Relaxed structures from a DFT study of an O vacancy near the interface of amorphous HfO2 on amorphous In3GaZn2O8

They can include metastable forms and reference structures, such as a clean host or a free molecule. Learned potentials proposed many of the starting structures, and made any amorphous part.

A reaction's end (Ga10HHf40In30O159Zn20, charge +1), relaxed in r2SCAN:
260
Lattice="11 0 0 0 11 0 0 0 26.6804" pbc="T T T"
O 4.352 5.738 0.322
In 1.726 9.248 0.274
O 5.077 10.994 0.497
Ga 0.828 4.08 0.742
O 3.481 8.257 0.714
O 10.495 5.385 0.901
In 9.612 1.832 0.951
Zn 5.072 1.858 1.085
O 0.403 7.774 1.116
O 7.005 5.284 1.415
Zn 6.896 7.372 1.421
O 7.414 9.664 1.474
O 8.844 7.334 1.558
In 9.607 9.381 1.793
O 0.57 2.607 1.903
O 0.692 10.206 1.899
In 1.866 0.953 2.004
O 1.936 5.048 1.975
In 4.861 9.502 1.959
In 3.657 6.497 2.107
Zn 7.221 0.402 2.325
In 8.878 5.258 2.34
O 3.566 2.153 2.41
Ga 0.732 6.452 2.406
O 9.232 0.4 2.473
O 6.427 2.26 2.507
Zn 5.927 4.106 2.455
O 9.136 3.192 2.759
O 5.385 7.601 2.751
O 3.122 10.403 2.923
Zn 3.026 3.792 3.295
O 2.115 7.339 3.284
O 4.599 5.012 3.459
O 5.772 10.695 3.547
O 10.5 5.918 3.659
In 1.53 9.245 3.706
Zn 4.237 0.853 3.825
O 10.255 9.077 3.883
Zn 7.747 2.442 3.974
In 10.987 3.381 3.982
O 0.69 1.267 4.244
O 7.881 5.611 4.236
In 9.94 0.119 4.51
In 5.765 6.57 4.662
In 9.235 7.366 4.681
O 1.851 3.937 4.787
O 7.997 0.683 4.934
O 7.278 8.088 4.866
In 6.633 9.931 5.328
O 3.488 1.349 5.475
O 9.78 3.644 5.637
O 7.038 3.093 5.681
O 3.832 6.905 5.664
O 1.848 9.298 5.757
Ga 8.076 4.649 5.86
In 1.531 1.169 6.221
In 2.604 5.258 6.217
O 4.737 9.708 6.33
O 6.31 5.51 6.37
O 10.658 0.042 6.507
Ga 3.354 8.461 6.518
O 9.896 7.939 6.557
Ga 4.247 0.415 6.884
Zn 5.488 3.59 6.877
In 7.618 1.423 6.953
Zn 0.319 9.172 6.973
O 7.457 10.349 7.207
O 5.556 1.566 7.415
O 8.82 5.318 7.444
O 3.815 4.232 7.509
O 1.009 5.528 7.471
In 10.569 3.976 7.662
O 2.729 0.309 7.894
O 0.845 2.257 7.919
Ga 9.147 7.054 7.945
O 9.063 2.32 8.085
Zn 6.362 6.066 8.179
O 2.848 8.086 8.257
In 10.307 0.575 8.551
O 6.329 4.083 8.807
O 7.537 7.553 8.758
O 0.496 9.764 8.85
Zn 1.48 6.718 8.966
In 7.023 9.676 9.099
Zn 2.142 1.929 9.335
O 10.422 7.022 9.289
Zn 5.4 1.285 9.416
In 2.638 9.792 9.508
In 4.311 4.463 9.56
O 4.956 10.35 9.624
O 7.269 1.163 9.709
O 9.056 10.018 9.724
In 8.001 3.333 9.754
O 10.032 4.236 9.794
O 5.273 6.437 9.837
O 3.987 2.439 9.886
O 2.653 5.649 10.249
Ga 10.514 8.796 10.246
O 10.424 1.2 10.507
O 2.318 0.447 10.733
O 1.375 8.042 10.687
Ga 9.795 5.899 10.771
In 7.01 7.061 11.007
In 3.761 7.211 11.11
O 1.658 2.954 11.212
O 8.002 5.246 11.185
O 6.683 9.107 11.195
In 8.529 0.531 11.25
O 9.162 7.645 11.332
In 10.596 3.031 11.57
Ga 5.166 10.111 11.593
O 3.55 9.159 11.676
Zn 0.751 0.377 11.808
O 8.481 2.663 11.763
In 3.566 1.91 11.92
O 4.084 4.069 12.098
In 2.051 4.782 12.119
O 10.793 9.688 12.058
O 10.882 5.235 12.168
O 5.447 0.887 12.251
O 5.405 6.784 12.565
In 1.368 8.386 12.766
Zn 8.052 4.187 12.899
O 10.841 1.517 13.137
In 9.118 8.76 13.109
O 8.143 10.716 13.099
O 2.572 6.598 13.203
Ga 5.007 5.112 13.261
O 2.653 0.981 13.58
O 5.281 9.841 13.707
O 10.734 7.518 13.839
O 6.438 4.163 13.862
O 1.265 3.95 14
Zn 5.951 8.015 14.059
Hf 6.371 0.466 14.207
O 7.791 7.652 14.179
Hf 10.963 5.614 14.318
Zn 3.435 10.339 14.309
O 9.339 4.389 14.369
Zn 9.774 0.657 14.604
Hf 1.21 2.028 14.638
O 2.248 8.783 14.678
O 4.271 5.296 14.986
O 5.226 1.977 15.117
Hf 3.118 6.988 15.308
O 0.466 10.887 15.322
O 8.066 0.612 15.396
O 10.496 2.313 15.715
Zn 8.554 6.688 15.699
O 4.851 7.998 15.687
Hf 5.797 3.974 15.815
O 1.356 6.051 15.844
O 2.468 2.359 16.208
O 5.879 10.809 16.182
Hf 9.327 3.752 16.342
O 3.139 10.719 16.27
O 6.811 5.569 16.447
O 7.481 2.921 16.467
Hf 1.376 9.765 16.622
Hf 4.318 1.246 16.829
O 7.583 8.039 17.046
Hf 5.764 9.023 17.174
Hf 7.763 0.968 17.33
O 2.535 7.836 17.314
O 4.569 3.472 17.357
O 10.812 8.314 17.383
O 0.143 4.209 17.516
O 9.454 10.729 17.647
Hf 0.834 6.555 17.767
Hf 2.043 3.35 17.863
O 8.708 4.811 18.139
O 9.234 2.156 18.239
H 9.3 5.576 18.233
O 5.909 1.327 18.295
Hf 6.883 6.184 18.345
Hf 9.022 8.84 18.306
O 1.283 10.718 18.439
O 5.275 7.454 18.458
O 4.469 9.956 18.539
O 7.21 10.091 18.543
O 3.335 1.905 18.671
O 2.224 5.193 18.748
O 0.87 2.202 19.071
Hf 10.492 0.578 19.198
O 6.012 4.811 19.335
Hf 5.205 3.017 19.443
Hf 10.146 3.66 19.445
O 8.349 7.179 19.441
Hf 3.588 8.21 19.413
O 10.689 5.879 19.481
O 1.479 7.711 19.703
O 10.003 9.502 19.974
Hf 2.498 0.688 20.084
Hf 5.906 10.749 20.054
O 6.805 2.422 20.486
O 4.496 1.07 20.723
O 9.846 1.951 20.687
O 8.732 4.478 20.665
Hf 1.54 5.777 20.686
O 3.615 6.622 20.689
O 2.693 9.718 20.729
O 5.074 9.078 20.914
O 0.628 0.192 20.983
O 0.504 3.996 21.043
O 4.262 3.719 21.134
Hf 9.285 6.335 21.133
Hf 0.675 9.089 21.198
O 7.32 10.68 21.416
O 2.281 1.932 21.712
O 0.099 6.976 21.856
Hf 7.503 3.475 21.961
Hf 0.302 2.121 22.114
O 8.03 7.611 22.064
Hf 4.407 5.506 22.237
O 6.421 5.199 22.356
O 2.259 5.636 22.56
Hf 3.902 9.139 22.607
Hf 4.141 2.164 22.652
Hf 8.208 9.523 22.663
O 1.957 8.561 22.808
O 10.232 9.399 22.784
O 8.867 5.354 23.039
O 4.176 0.044 23.106
O 6.192 2.362 23.221
O 8.917 2.604 23.241
O 4.816 7.374 23.273
O 4.044 4.06 23.629
O 0.601 0.67 23.721
O 0.444 3.252 23.815
Hf 7.265 6.582 23.794
Hf 1.355 6.877 23.852
O 8.624 10.914 24.236
O 7.285 8.638 24.256
Hf 9.725 4.207 24.534
Hf 7.529 1.695 24.649
O 3.212 1.846 24.556
Hf 10.506 10.243 24.702
O 3.754 9.199 24.846
O 6.133 0.186 24.9
O 10.933 5.904 24.899
O 5.764 5.787 24.986
O 2.807 6.311 25.058
O 0.589 8.501 25.238
Hf 4.125 0.124 25.258
Hf 1.174 1.891 25.279
O 8.032 3.507 25.447
O 8.418 6.238 25.46
Hf 3.86 4.306 25.605
Hf 4.5 7.38 25.595
Hf 7.277 9.902 26.083
O 10.843 0.559 26.199
O 10.588 3.117 26.188
O 9.284 9.146 26.21
O 2.162 3.509 26.28
Zn 6.757 4.667 26.296
O 5.288 3.135 26.352
Hf 10.023 7.106 26.356
O 2.385 0.308 26.501
O 7.936 0.965 26.609
O 6.055 8.282 26.551

A reaction's end (Ga10HHf40In30O159Zn20, charge +1), relaxed in r2SCAN:
260
Lattice="11 0 0 0 11 0 0 0 26.6804" pbc="T T T"
O 4.366 5.689 0.336
In 1.748 9.238 0.31
O 5.103 10.936 0.481
Ga 0.833 4.06 0.737
O 3.501 8.219 0.718
O 10.484 5.343 0.86
In 9.616 1.807 0.951
Zn 5.079 1.812 1.072
O 0.443 7.719 1.103
O 6.992 5.251 1.414
Zn 6.913 7.35 1.439
O 8.865 7.31 1.536
O 7.438 9.637 1.479
In 9.636 9.354 1.81
O 0.546 2.59 1.869
O 0.716 10.159 1.918
O 1.935 5.004 1.998
In 4.857 9.472 1.982
In 1.82 0.936 2.13
In 3.674 6.448 2.123
In 8.879 5.24 2.313
Zn 7.258 0.344 2.399
O 3.552 2.135 2.37
Ga 0.76 6.433 2.422
O 9.263 0.371 2.466
O 6.387 2.198 2.523
Zn 5.939 4.068 2.493
O 9.114 3.171 2.714
O 5.4 7.566 2.749
O 3.14 10.378 2.953
Zn 3.027 3.74 3.336
O 2.147 7.296 3.312
O 4.588 4.972 3.483
O 10.526 5.844 3.648
O 5.794 10.632 3.563
Zn 4.322 0.876 3.761
In 1.584 9.203 3.789
Zn 7.768 2.41 3.938
In 10.956 3.416 3.941
O 10.299 9.032 3.89
O 0.715 1.278 4.182
O 7.887 5.601 4.2
In 9.993 0.087 4.518
In 5.778 6.553 4.657
In 9.262 7.338 4.692
O 8.031 0.649 4.897
O 1.842 3.794 4.865
O 7.295 8.043 4.915
O 3.55 1.395 5.394
In 6.662 9.894 5.354
O 7.039 3.073 5.621
O 9.771 3.662 5.626
O 3.888 6.871 5.75
Ga 8.068 4.638 5.822
O 1.908 9.146 5.849
In 1.577 1.463 6.145
In 2.6 5.249 6.188
O 6.304 5.45 6.339
O 4.77 9.701 6.407
O 10.781 0.111 6.495
O 9.899 7.999 6.559
Ga 3.431 8.412 6.621
Ga 4.256 0.442 6.799
Zn 5.466 3.565 6.788
In 7.641 1.427 6.884
Zn 0.335 9.22 6.961
O 7.524 10.361 7.207
O 5.58 1.559 7.385
O 8.79 5.365 7.419
O 0.988 5.591 7.417
O 3.768 4.133 7.455
In 10.544 4.04 7.633
O 2.733 0.474 7.815
O 0.84 2.366 7.926
Ga 9.114 7.116 7.917
O 9.072 2.323 8.048
Zn 6.452 6.046 8.125
In 10.347 0.601 8.514
O 2.973 8.109 8.452
O 6.339 4.06 8.746
O 7.519 7.597 8.756
O 0.541 9.761 8.886
Zn 1.364 6.694 8.954
In 7.025 9.716 9.081
Zn 2.148 2.101 9.323
O 10.359 7.029 9.287
Zn 5.395 1.336 9.357
In 2.652 10.031 9.368
In 4.342 4.486 9.454
O 4.894 10.409 9.621
O 7.257 1.157 9.716
In 8.012 3.298 9.659
O 5.301 6.436 9.728
O 9.077 10.005 9.731
O 10.002 4.262 9.803
O 4.012 2.495 9.913
O 2.67 5.635 10.156
Ga 10.519 8.78 10.257
O 10.397 1.223 10.484
In 3.679 7.441 10.558
O 2.307 0.556 10.715
Ga 9.722 5.917 10.77
O 1.276 7.849 10.765
In 6.934 7.12 11.008
O 7.902 5.281 11.094
In 8.526 0.504 11.224
O 1.634 3.04 11.171
O 6.611 9.165 11.177
O 9.126 7.65 11.362
In 10.59 3.048 11.543
Ga 5.085 10.174 11.559
O 3.463 9.18 11.677
Zn 0.737 0.38 11.759
O 8.475 2.668 11.764
In 3.558 1.969 11.924
In 2.054 4.874 12.021
O 10.816 9.683 12.063
O 4.032 4.072 12.199
O 10.764 5.249 12.225
O 5.443 0.932 12.271
O 5.159 6.84 12.452
Zn 7.659 4.103 12.605
In 1.402 8.417 12.768
O 10.85 1.513 13.1
In 9.11 8.78 13.115
O 8.135 10.728 13.095
Ga 4.895 5.225 13.275
O 2.164 6.499 13.461
O 2.621 1.032 13.563
O 5.2 9.906 13.7
O 6.446 4.42 13.914
O 7.574 7.691 13.934
Zn 5.716 8.069 13.872
O 1.257 3.959 13.95
O 10.669 7.67 14.081
Hf 6.37 0.454 14.194
Zn 3.378 10.401 14.242
Hf 0.147 5.713 14.256
Zn 9.765 0.698 14.554
Hf 1.189 2.081 14.617
O 2.262 8.811 14.705
O 4.188 5.301 15.024
O 5.224 1.98 15.106
O 9.404 5.27 15.168
O 8.081 0.577 15.393
Zn 7.9 6.582 15.392
Hf 3.052 7.001 15.393
O 0.464 10.969 15.389
O 10.39 2.459 15.522
O 4.841 7.969 15.65
Hf 5.7 3.948 15.819
O 1.284 6.049 15.971
O 2.432 2.34 16.219
H 10.434 7.971 16.22
O 3.18 10.741 16.238
O 5.902 10.792 16.198
O 7.416 2.892 16.435
Hf 9.266 3.732 16.519
O 6.686 5.539 16.49
Hf 1.472 9.845 16.601
Hf 4.365 1.219 16.857
O 7.656 7.944 16.974
O 10.662 8.154 17.157
Hf 5.784 8.922 17.151
Hf 7.759 0.939 17.306
O 2.524 7.845 17.335
O 4.533 3.438 17.378
O 0.198 4.204 17.572
O 9.433 10.715 17.682
Hf 2.085 3.3 17.894
Hf 0.933 6.445 17.944
O 8.758 4.871 18.105
O 9.27 2.171 18.169
O 5.937 1.292 18.319
Hf 7.074 6.045 18.404
Hf 8.9 8.85 18.381
O 1.29 10.687 18.43
O 5.351 7.421 18.468
O 4.499 9.909 18.504
O 7.191 10.007 18.517
O 3.362 1.829 18.673
O 2.291 5.164 18.791
O 0.9 2.164 19.075
Hf 10.511 0.589 19.198
O 6.011 4.78 19.345
Hf 10.119 3.734 19.441
Hf 3.675 8.167 19.446
Hf 5.229 2.991 19.494
O 8.341 7.242 19.532
O 10.733 5.888 19.562
O 1.524 7.665 19.697
O 10.108 9.425 19.898
Hf 5.893 10.711 20.049
Hf 2.501 0.67 20.12
O 6.837 2.416 20.497
O 8.689 4.52 20.635
O 4.516 1.04 20.735
O 9.844 1.969 20.65
O 3.638 6.591 20.733
O 2.704 9.701 20.723
Hf 1.571 5.742 20.788
O 5.079 9.044 20.91
O 0.613 0.174 20.982
O 0.507 3.984 21.047
O 4.263 3.695 21.148
Hf 9.314 6.337 21.186
Hf 0.703 9.069 21.215
O 7.375 10.609 21.33
O 2.28 1.909 21.726
O 0.149 6.963 21.896
Hf 7.541 3.464 21.988
Hf 0.282 2.102 22.13
O 8.059 7.597 22.111
Hf 4.444 5.485 22.287
O 6.446 5.174 22.375
O 2.288 5.61 22.626
Hf 3.919 9.106 22.642
Hf 4.155 2.139 22.678
Hf 8.212 9.517 22.684
O 1.983 8.549 22.819
O 10.236 9.383 22.759
O 8.891 5.319 23.027
O 4.189 0.015 23.104
O 6.215 2.336 23.2
O 8.967 2.574 23.224
O 4.85 7.347 23.275
O 4.072 4.026 23.645
O 0.6 0.653 23.717
O 0.478 3.236 23.804
Hf 7.277 6.569 23.824
Hf 1.378 6.88 23.91
O 8.647 10.909 24.213
O 7.275 8.633 24.262
Hf 9.762 4.181 24.544
O 3.231 1.82 24.555
Hf 7.543 1.667 24.655
Hf 10.517 10.218 24.714
O 3.792 9.16 24.839
O 6.148 0.169 24.886
O 10.948 5.885 24.896
O 5.771 5.756 24.994
O 2.827 6.29 25.087
O 0.609 8.484 25.241
Hf 4.135 0.092 25.268
Hf 1.194 1.847 25.295
O 8.031 3.503 25.4
O 8.438 6.224 25.449
Hf 3.874 4.268 25.624
Hf 4.522 7.35 25.633
Hf 7.277 9.887 26.106
O 10.854 0.516 26.198
O 10.592 3.069 26.156
O 9.288 9.124 26.191
O 5.306 3.078 26.324
O 2.16 3.492 26.267
Zn 6.758 4.617 26.308
Hf 10.036 7.091 26.364
O 2.393 0.269 26.461
O 7.95 0.949 26.586
O 6.087 8.24 26.552

A reaction's end (Ga10HHf40In30O159Zn20, charge +1), relaxed in r2SCAN:
260
Lattice="11 0 0 0 11 0 0 0 26.6804" pbc="T T T"
O 4.353 5.693 0.329
In 1.745 9.243 0.322
O 5.1 10.94 0.483
O 3.499 8.224 0.718
Ga 0.82 4.069 0.751
O 10.466 5.345 0.854
In 9.602 1.813 0.962
Zn 5.071 1.817 1.08
O 0.438 7.718 1.109
O 6.984 5.255 1.417
Zn 6.905 7.356 1.441
O 8.857 7.313 1.532
O 7.428 9.643 1.482
In 9.628 9.355 1.819
O 0.536 2.596 1.88
O 0.711 10.16 1.929
O 1.924 5.013 2.01
In 4.853 9.477 1.989
In 3.671 6.45 2.122
In 1.807 0.943 2.156
In 8.871 5.246 2.318
Zn 7.252 0.344 2.415
O 3.544 2.141 2.378
Ga 0.758 6.445 2.437
O 9.255 0.372 2.475
O 6.378 2.198 2.533
Zn 5.936 4.07 2.498
O 9.104 3.177 2.724
O 5.395 7.569 2.751
O 3.137 10.384 2.96
Zn 3.021 3.747 3.346
O 2.15 7.307 3.315
O 4.583 4.976 3.484
O 5.789 10.632 3.575
O 10.519 5.849 3.653
Zn 4.322 0.884 3.767
In 1.583 9.209 3.802
Zn 7.76 2.415 3.95
O 10.293 9.031 3.898
In 10.949 3.425 3.953
O 0.709 1.283 4.191
O 7.881 5.602 4.208
In 9.988 0.088 4.526
In 5.772 6.553 4.663
In 9.256 7.34 4.707
O 8.026 0.651 4.907
O 1.839 3.797 4.878
O 7.288 8.045 4.92
O 3.547 1.397 5.403
In 6.659 9.895 5.369
O 7.032 3.075 5.633
O 9.766 3.666 5.637
Ga 8.062 4.64 5.833
O 3.884 6.868 5.756
O 1.907 9.146 5.86
In 1.574 1.468 6.154
In 2.6 5.245 6.209
O 6.299 5.453 6.35
O 4.766 9.703 6.417
O 10.78 0.112 6.501
O 9.894 8 6.574
Ga 3.431 8.409 6.628
Ga 4.254 0.445 6.807
Zn 5.466 3.567 6.81
In 7.636 1.429 6.894
Zn 0.333 9.219 6.97
O 7.52 10.363 7.222
O 5.577 1.558 7.403
O 8.786 5.368 7.429
O 0.986 5.589 7.434
O 3.768 4.134 7.48
In 10.537 4.04 7.647
O 2.734 0.476 7.827
O 0.839 2.367 7.937
Ga 9.111 7.116 7.934
O 9.065 2.326 8.058
Zn 6.451 6.044 8.138
In 10.341 0.601 8.517
O 2.981 8.105 8.458
O 6.342 4.059 8.761
O 7.513 7.599 8.768
O 0.541 9.763 8.89
Zn 1.361 6.679 8.979
In 7.025 9.716 9.1
Zn 2.156 2.098 9.329
O 10.354 7.026 9.304
Zn 5.398 1.321 9.374
In 2.655 10.024 9.373
In 4.349 4.479 9.483
O 4.898 10.396 9.648
O 7.26 1.153 9.739
In 8.011 3.293 9.684
O 5.304 6.434 9.746
O 9.077 10.004 9.738
O 9.999 4.262 9.813
O 4.02 2.486 9.927
O 2.675 5.626 10.181
Ga 10.52 8.778 10.258
O 10.394 1.229 10.479
In 3.678 7.438 10.561
O 2.32 0.548 10.724
Ga 9.722 5.91 10.797
O 1.29 7.85 10.753
In 6.936 7.119 11.021
O 7.9 5.269 11.119
In 8.534 0.496 11.242
O 1.653 3.033 11.184
O 6.63 9.176 11.211
O 9.107 7.641 11.366
In 10.602 3.049 11.549
Ga 5.087 10.162 11.594
Zn 0.735 0.367 11.734
O 3.466 9.163 11.695
O 8.482 2.661 11.787
In 3.561 1.964 11.938
O 10.816 9.678 12.045
In 2.073 4.861 12.055
O 4.061 4.071 12.212
O 10.773 5.222 12.239
O 5.455 0.939 12.284
O 5.206 6.843 12.484
Zn 7.67 4.095 12.638
In 1.417 8.407 12.761
O 10.87 1.5 13.077
In 9.125 8.763 13.123
O 8.185 10.747 13.146
Ga 4.924 5.225 13.295
O 2.211 6.496 13.475
O 2.65 1.021 13.592
O 5.193 9.914 13.709
O 10.713 7.621 13.946
Zn 5.75 8.08 13.91
O 1.266 3.945 13.969
O 6.465 4.412 13.959
O 7.607 7.717 14.015
Hf 6.342 0.492 14.209
Hf 0.161 5.716 14.28
Zn 3.37 10.375 14.323
Zn 9.706 0.682 14.486
Hf 1.191 2.048 14.605
O 2.216 8.809 14.739
O 4.205 5.32 15.037
O 5.215 2.011 15.139
O 9.426 5.268 15.205
O 8.031 0.678 15.418
O 10.337 2.459 15.436
Hf 3.069 7.011 15.402
O 0.408 10.997 15.375
Zn 7.947 6.6 15.474
O 4.836 8.008 15.674
Hf 5.704 3.975 15.869
O 1.317 6.051 16.006
O 2.395 2.346 16.233
O 5.845 10.814 16.183
O 3.091 10.733 16.292
O 7.42 2.977 16.54
Hf 9.331 3.684 16.515
O 6.633 5.607 16.535
Hf 1.317 9.821 16.615
Hf 4.289 1.224 16.858
O 7.609 8.001 17.011
Hf 5.766 9.01 17.163
Hf 7.736 0.97 17.343
O 4.477 3.486 17.394
O 2.568 7.875 17.383
O 10.754 8.241 17.367
O 0.129 4.105 17.588
O 9.441 10.75 17.679
Hf 2.07 3.339 17.905
Hf 0.933 6.652 17.916
O 8.771 5.096 18.016
O 9.249 2.199 18.214
O 5.895 1.327 18.304
Hf 9 8.846 18.324
H 9.428 5.689 18.428
Hf 6.898 6.202 18.429
O 5.303 7.49 18.495
O 4.484 9.969 18.527
O 7.197 10.078 18.515
O 1.253 10.711 18.453
O 3.336 1.86 18.681
O 2.225 5.177 18.813
O 0.904 2.181 19.142
Hf 10.493 0.566 19.239
O 6.016 4.795 19.344
Hf 5.206 3.006 19.488
Hf 10.202 3.666 19.514
O 10.701 5.899 19.51
O 8.343 7.246 19.506
Hf 3.628 8.245 19.471
O 1.51 7.717 19.745
O 10.035 9.502 19.964
Hf 2.487 0.707 20.136
Hf 5.906 10.756 20.058
O 6.823 2.418 20.486
O 8.693 4.506 20.574
O 4.503 1.076 20.74
O 9.842 1.965 20.699
O 3.634 6.628 20.718
Hf 1.566 5.773 20.76
O 2.693 9.739 20.75
O 5.074 9.089 20.921
O 0.613 0.187 21.021
O 4.25 3.718 21.143
O 0.496 4.008 21.091
Hf 9.294 6.332 21.183
Hf 0.677 9.097 21.246
O 7.351 10.65 21.381
O 2.273 1.933 21.754
O 0.119 6.97 21.878
Hf 7.548 3.472 21.972
O 8.051 7.6 22.102
Hf 0.284 2.097 22.185
Hf 4.435 5.506 22.272
O 6.441 5.184 22.354
O 2.284 5.633 22.602
Hf 4.154 2.164 22.684
Hf 3.915 9.129 22.65
Hf 8.211 9.522 22.685
O 1.974 8.557 22.823
O 10.237 9.383 22.793
O 8.876 5.297 23
O 4.17 0.04 23.114
O 6.219 2.358 23.193
O 8.967 2.582 23.233
O 4.85 7.36 23.271
O 4.068 4.052 23.639
O 0.598 0.659 23.745
O 0.48 3.247 23.834
Hf 7.267 6.572 23.817
Hf 1.373 6.883 23.905
O 8.643 10.913 24.222
O 7.276 8.636 24.259
O 3.237 1.853 24.576
Hf 9.748 4.193 24.559
Hf 7.54 1.675 24.652
Hf 10.506 10.22 24.742
O 3.796 9.172 24.841
O 6.142 0.18 24.885
O 10.945 5.891 24.89
O 5.772 5.765 24.993
O 2.822 6.296 25.076
Hf 4.129 0.108 25.273
Hf 1.19 1.853 25.327
O 0.605 8.486 25.252
O 8.02 3.508 25.409
O 8.448 6.215 25.425
Hf 3.861 4.266 25.62
Hf 4.517 7.356 25.631
Hf 7.267 9.897 26.109
O 10.847 0.519 26.224
O 10.577 3.07 26.166
O 9.279 9.126 26.199
O 5.295 3.086 26.332
O 2.148 3.505 26.283
Zn 6.741 4.619 26.313
Hf 10.034 7.094 26.366
O 2.387 0.274 26.461
O 6.085 8.242 26.548
O 7.943 0.955 26.586
